Orthorhombic Hf6SnGeN2 from first principles

Hf6SnGeN2 was derived from Hf3GeN (Cmcm; itself a constructed crystal) by making a 1 + 1 superlattice of Ge and Sn (001) planes (on the ordered crystal's own axes).

The geometry is from r2SCAN (VASP, 520 eV cutoff) under symmetry constraints. Values from the machine-learned potential PET-OMat-S follow a separate relaxation.

Computing times, on virtual CPUs of a shared AMD EPYC server
Method | k-points | One run
r2SCAN (VASP) | 10×10×4 | 3.8 min on 8 CPUs
MS0 (VASP) | 10×10×4 | 4.7 min on 6 CPUs
PET-OMat-S | n/a | under 1 s on 1 CPU
One run is the wall time to compute the 10-atom cell from scratch, at fixed geometry with those k-points, plus any analysis of its bands, orbitals and charges, which differs between methods.

The density of states is a broadened average over interpolated bands, and can be 20% or more from the value at the Fermi level itself.

The crystal is orthorhombic (Amm2). Its primitive cell in JSON:
{"lattice_angstrom": [[1.0061, -3.2625, 0.0], [-5.8953, -0.0317, 0.0], [0.0, 0.0, -8.6747]], "species": ["N", "N", "Sn", "Ge", "Hf", "Hf", "Hf", "Hf", "Hf", "Hf"], "fractional": [[0.9985, 0.9971, 0.9959], [0.9985, 0.9971, 0.5041], [0.2535, 0.5071, 0.25], [0.7438, 0.4877, 0.75], [0.9582, 0.9164, 0.25], [0.0553, 0.1106, 0.75], [0.626, 0.2519, 0.0393], [0.37, 0.7401, 0.9418], [0.37, 0.7401, 0.5582], [0.626, 0.2519, 0.4607]]}

Formation energy (eV/atom): r2SCAN gives −1.143, PET-OMat-S gives −1.032
Volume per atom (Å³): r2SCAN gives 16.71, PET-OMat-S gives 17.03
Bulk modulus (GPa): PET-OMat-S gives 151
Density of states within 0.4 eV of E_F (states/eV per atom): r2SCAN gives 0.40

It has no band gap in r2SCAN, and the states at the Fermi level are mainly Hf d.

At 0 K, PET-OMat-S finds no imaginary vibration in a supercell of 80 atoms.